Relaxed structures: Pnma Sb2S3(100) on Fdd2 Sr3As4(110)

3 cells of Sb2S3(100) on 2 of Sr3As4(110), with [001] along [1-10]; the film is strained by +3.9% and +3.7% in the plane and −2.2% along its normal. The learned potential PET-MAD placed the film on the substrate, for up to three pairs of terminations. DFT then relaxed up to 6 Å on each side of the interface, with the rest of the substrate held and the rest of the film rigid, and the same atoms of each slab alone.

The interface (64 As, 72 S, 48 Sb and 48 Sr atoms), relaxed in r2SCAN+rVV10:
232
Lattice="0 11.6323 0 -11.9673 0 0 0 0 57.6" pbc="T T F"
As -11.874 8.869 6.519
As -5.891 8.869 6.519
Sr -10.629 6.184 7.372
Sr -4.645 6.184 7.372
Sr -6.062 0.095 7.495
Sr -0.079 0.095 7.495
As -6.018 3.261 8.082
As -0.035 3.261 8.082
As -7.526 5.221 8.205
As -1.542 5.221 8.205
As -10.266 9.26 8.305
As -4.282 9.26 8.305
Sr -7.408 8.394 9.214
Sr -1.425 8.394 9.214
Sr -8.975 2.768 9.387
Sr -2.991 2.768 9.387
As -7.66 0.033 10.066
As -1.677 0.033 10.066
As -11.935 1.852 10.216
As -5.951 1.852 10.216
As -10.412 7.593 10.228
As -4.428 7.593 10.228
Sr -6.142 4.958 11.113
Sr -0.159 4.958 11.113
Sr -10.628 10.704 11.185
Sr -4.644 10.704 11.185
As -6.093 7.98 12.025
As -0.109 7.98 12.025
As -9.085 4.154 12.165
As -3.101 4.154 12.165
Sr -7.63 1.411 13.018
Sr -1.646 1.411 13.018
Sr -9.126 7.187 13.067
Sr -3.142 7.187 13.067
As -8.961 10.291 13.944
As -2.978 10.291 13.944
As -10.581 0.531 13.989
As -4.597 0.531 13.989
As -7.465 4.54 13.998
As -1.482 4.54 13.998
Sr -10.464 3.69 14.954
Sr -4.48 3.69 14.954
Sr -11.96 9.506 14.954
Sr -5.976 9.506 14.954
As -7.465 2.841 15.91
As -1.482 2.841 15.91
As -10.581 6.849 15.919
As -4.597 6.849 15.919
As -8.961 8.722 15.964
As -2.978 8.722 15.964
Sr -9.126 0.194 16.841
Sr -3.142 0.194 16.841
Sr -7.63 5.969 16.89
Sr -1.646 5.969 16.89
As -9.085 3.227 17.743
As -3.101 3.227 17.743
As -6.093 11.033 17.884
As -0.109 11.033 17.884
Sr -10.622 8.29 18.737
Sr -4.638 8.29 18.737
Sr -6.134 2.433 18.786
Sr -0.15 2.433 18.786
As -11.953 5.538 19.663
As -5.969 5.538 19.663
As -7.589 7.41 19.707
As -1.605 7.41 19.707
As -10.457 11.419 19.717
As -4.474 11.419 19.717
Sr -8.968 4.753 20.672
Sr -2.984 4.753 20.672
Sr -7.472 10.569 20.672
Sr -1.488 10.569 20.672
As -7.589 2.096 21.638
As -1.605 2.096 21.638
As -10.457 9.72 21.628
As -4.474 9.72 21.628
As -11.953 3.969 21.682
As -5.969 3.969 21.682
Sr -10.622 1.216 22.608
Sr -4.638 1.216 22.608
Sr -6.134 7.073 22.559
Sr -0.15 7.073 22.559
As -3.086 6.244 23.53
As -6.093 10.106 23.461
As -0.109 10.106 23.461
As -9.08 6.254 23.595
Sr -3.111 9.249 24.439
Sr -9.101 9.286 24.437
Sr -7.608 3.539 24.458
Sr -1.634 3.533 24.466
As -8.943 0.763 25.257
As -2.959 0.763 25.311
As -1.433 6.632 25.374
As -7.431 6.685 25.416
As -10.613 2.593 25.55
As -4.632 2.599 25.546
Sr -10.44 5.81 26.346
Sr -4.411 5.817 26.312
Sr -5.926 11.543 26.385
Sr -11.961 11.561 26.426
As -2.926 10.753 27.218
As -8.954 10.902 27.246
As -7.304 5.03 27.307
As -4.551 8.934 27.316
As -1.327 5.007 27.351
As -10.504 8.948 27.506
Sr -3.122 2.44 28.337
Sr -9.117 2.477 28.314
Sr -7.554 8.147 28.267
Sr -1.62 8.054 28.32
As -3.048 5.481 28.98
As -8.984 5.495 29.083
S -0.918 0.603 29.67
S -4.718 0.469 29.992
S -8.384 0.373 30.117
Sb -2.785 10.528 30.34
S -6.391 3.25 30.375
Sb -10.548 10.101 30.387
Sb -6.37 10.275 30.59
S -10.649 2.957 30.847
Sb -7.117 5.52 31.011
S -2.722 3.126 31.183
S -0.517 8.497 31.244
S -8.791 8.49 31.304
S -4.6 8.576 31.449
Sb -0.596 1.634 31.977
Sb -8.943 1.632 32.139
Sb -2.55 5.657 32.12
Sb -4.86 2.569 32.295
Sb -10.634 5.974 32.253
S -2.543 11.199 32.714
S -10.633 11.453 32.742
S -6.608 11.054 32.879
S -8.506 4.857 32.963
S -4.637 4.836 33.332
S -0.505 4.695 33.375
Sb -0.975 9.277 33.623
Sb -8.652 9.102 33.793
Sb -4.92 9.274 33.825
S -6.742 7.591 34.207
S -2.615 7.554 34.181
S -10.534 7.426 34.268
S -8.379 1.929 35.395
S -4.39 1.929 35.395
S -0.401 1.929 35.395
Sb -10.376 3.684 36.007
Sb -6.387 3.684 36.007
Sb -2.398 3.684 36.007
S -10.373 10.723 36.296
S -6.384 10.723 36.296
S -2.394 10.723 36.296
S -8.379 5.439 37.028
S -4.389 5.439 37.028
S -0.4 5.439 37.028
Sb -8.378 0.334 37.321
Sb -4.389 0.334 37.321
Sb -0.4 0.334 37.321
Sb -10.374 7.851 37.997
Sb -6.385 7.851 37.997
Sb -2.396 7.851 37.997
S -10.373 2.754 38.272
S -6.383 2.754 38.272
S -2.394 2.754 38.272
S -8.381 9.092 39.025
S -4.392 9.092 39.025
S -0.403 9.092 39.025
Sb -8.381 4.514 39.295
Sb -4.391 4.514 39.295
Sb -0.402 4.514 39.295
S -10.373 6.26 39.922
S -6.384 6.26 39.922
S -2.395 6.26 39.922
S -8.379 0.446 40.999
S -4.39 0.446 40.999
S -0.401 0.446 40.999
Sb -10.376 10.326 41.614
Sb -6.387 10.326 41.614
Sb -2.397 10.326 41.614
S -10.375 3.281 41.891
S -6.386 3.281 41.891
S -2.397 3.281 41.891
S -8.376 8.566 42.636
S -4.387 8.566 42.636
S -0.398 8.566 42.636
Sb -8.38 2.042 42.92
Sb -4.391 2.042 42.92
Sb -0.402 2.042 42.92
Sb -10.373 6.152 43.592
Sb -6.384 6.152 43.592
Sb -2.395 6.152 43.592
S -10.373 11.26 43.876
S -6.384 11.26 43.876
S -2.395 11.26 43.876
S -8.378 4.905 44.611
S -4.389 4.905 44.611
S -0.4 4.905 44.611
Sb -8.38 9.502 44.897
Sb -4.391 9.502 44.897
Sb -0.402 9.502 44.897
S -10.375 7.751 45.512
S -6.386 7.751 45.512
S -2.396 7.751 45.512
S -8.394 1.864 46.576
S -4.405 1.864 46.576
S -0.416 1.864 46.576
Sb -10.411 3.627 47.192
Sb -6.422 3.627 47.192
Sb -2.433 3.627 47.192
S -10.387 10.709 47.56
S -6.398 10.709 47.56
S -2.409 10.709 47.56
S -8.395 5.37 48.163
S -4.405 5.37 48.163
S -0.416 5.37 48.163
Sb -8.391 0.356 48.55
Sb -4.402 0.356 48.55
Sb -0.413 0.356 48.55
Sb -10.393 7.953 49.221
Sb -6.403 7.953 49.221
Sb -2.414 7.953 49.221
S -10.397 2.682 49.445
S -6.408 2.682 49.445
S -2.419 2.682 49.445
S -8.398 9.062 50.325
S -4.408 9.062 50.325
S -0.419 9.062 50.325
Sb -8.402 4.545 50.443
Sb -4.413 4.545 50.443
Sb -0.424 4.545 50.443
S -10.394 6.21 51.068
S -6.404 6.21 51.068
S -2.415 6.21 51.068

The strained slab of Pnma Sb2S3(100) alone (72 S and 48 Sb atoms), relaxed in r2SCAN+rVV10:
120
Lattice="0 11.6323 0 -11.9673 0 0 0 0 34.56" pbc="T T F"
S -8.422 0.309 6.664
S -4.433 0.309 6.665
S -0.445 0.309 6.666
Sb -10.421 10.271 7.297
Sb -6.433 10.271 7.297
Sb -2.443 10.271 7.296
S -10.418 3.162 7.441
S -6.429 3.162 7.441
S -2.441 3.163 7.442
S -8.429 8.406 8.297
S -4.44 8.406 8.296
S -0.45 8.406 8.296
Sb -8.426 2.032 8.538
Sb -4.438 2.032 8.539
Sb -0.448 2.033 8.539
Sb -10.412 6.049 9.195
Sb -6.422 6.05 9.194
Sb -2.434 6.051 9.195
S -10.416 11.097 9.578
S -6.427 11.096 9.577
S -2.439 11.096 9.578
S -8.416 4.774 10.184
S -4.427 4.774 10.185
S -0.438 4.774 10.185
Sb -8.474 9.337 10.557
Sb -4.486 9.338 10.556
Sb -0.496 9.337 10.556
S -10.421 7.567 11.169
S -6.433 7.567 11.169
S -2.442 7.568 11.17
S -8.404 1.825 12.224
S -4.415 1.825 12.224
S -0.425 1.825 12.224
Sb -10.401 3.58 12.835
Sb -6.412 3.58 12.835
Sb -2.423 3.58 12.835
S -10.397 10.619 13.125
S -6.408 10.619 13.125
S -2.419 10.619 13.125
S -8.403 5.335 13.857
S -4.414 5.335 13.857
S -0.425 5.335 13.857
Sb -8.402 0.23 14.15
Sb -4.413 0.23 14.15
Sb -0.424 0.23 14.15
Sb -10.399 7.747 14.825
Sb -6.41 7.747 14.825
Sb -2.421 7.747 14.825
S -10.397 2.65 15.101
S -6.408 2.65 15.101
S -2.419 2.65 15.101
S -8.405 8.988 15.854
S -4.416 8.988 15.854
S -0.427 8.988 15.854
Sb -8.405 4.41 16.124
Sb -4.416 4.41 16.124
Sb -0.427 4.41 16.124
S -10.398 6.156 16.751
S -6.409 6.156 16.751
S -2.42 6.156 16.751
S -8.404 0.342 17.828
S -4.415 0.342 17.828
S -0.425 0.342 17.828
Sb -10.4 10.222 18.443
Sb -6.411 10.222 18.443
Sb -2.422 10.222 18.443
S -10.4 3.177 18.72
S -6.41 3.177 18.72
S -2.421 3.177 18.72
S -8.401 8.463 19.465
S -4.412 8.463 19.465
S -0.423 8.463 19.465
Sb -8.405 1.938 19.749
Sb -4.416 1.938 19.749
Sb -0.427 1.938 19.749
Sb -10.398 6.048 20.421
Sb -6.409 6.048 20.421
Sb -2.419 6.048 20.421
S -10.397 11.156 20.705
S -6.408 11.156 20.705
S -2.419 11.156 20.705
S -8.403 4.801 21.44
S -4.414 4.801 21.44
S -0.425 4.801 21.44
Sb -8.405 9.398 21.725
Sb -4.415 9.398 21.725
Sb -0.426 9.398 21.725
S -10.399 7.647 22.341
S -6.41 7.647 22.341
S -2.421 7.647 22.341
S -8.419 1.76 23.405
S -4.43 1.76 23.405
S -0.441 1.76 23.405
Sb -10.436 3.523 24.021
Sb -6.447 3.523 24.021
Sb -2.458 3.523 24.021
S -10.412 10.605 24.389
S -6.423 10.605 24.389
S -2.434 10.605 24.389
S -8.419 5.266 24.992
S -4.43 5.266 24.992
S -0.441 5.266 24.992
Sb -8.416 0.252 25.379
Sb -4.427 0.252 25.379
Sb -0.438 0.252 25.379
Sb -10.417 7.849 26.05
Sb -6.428 7.849 26.05
Sb -2.439 7.849 26.05
S -10.422 2.578 26.274
S -6.433 2.578 26.274
S -2.444 2.578 26.274
S -8.422 8.958 27.154
S -4.433 8.958 27.154
S -0.444 8.958 27.154
Sb -8.427 4.441 27.272
Sb -4.438 4.441 27.272
Sb -0.449 4.441 27.272
S -10.418 6.106 27.897
S -6.429 6.106 27.897
S -2.44 6.106 27.897
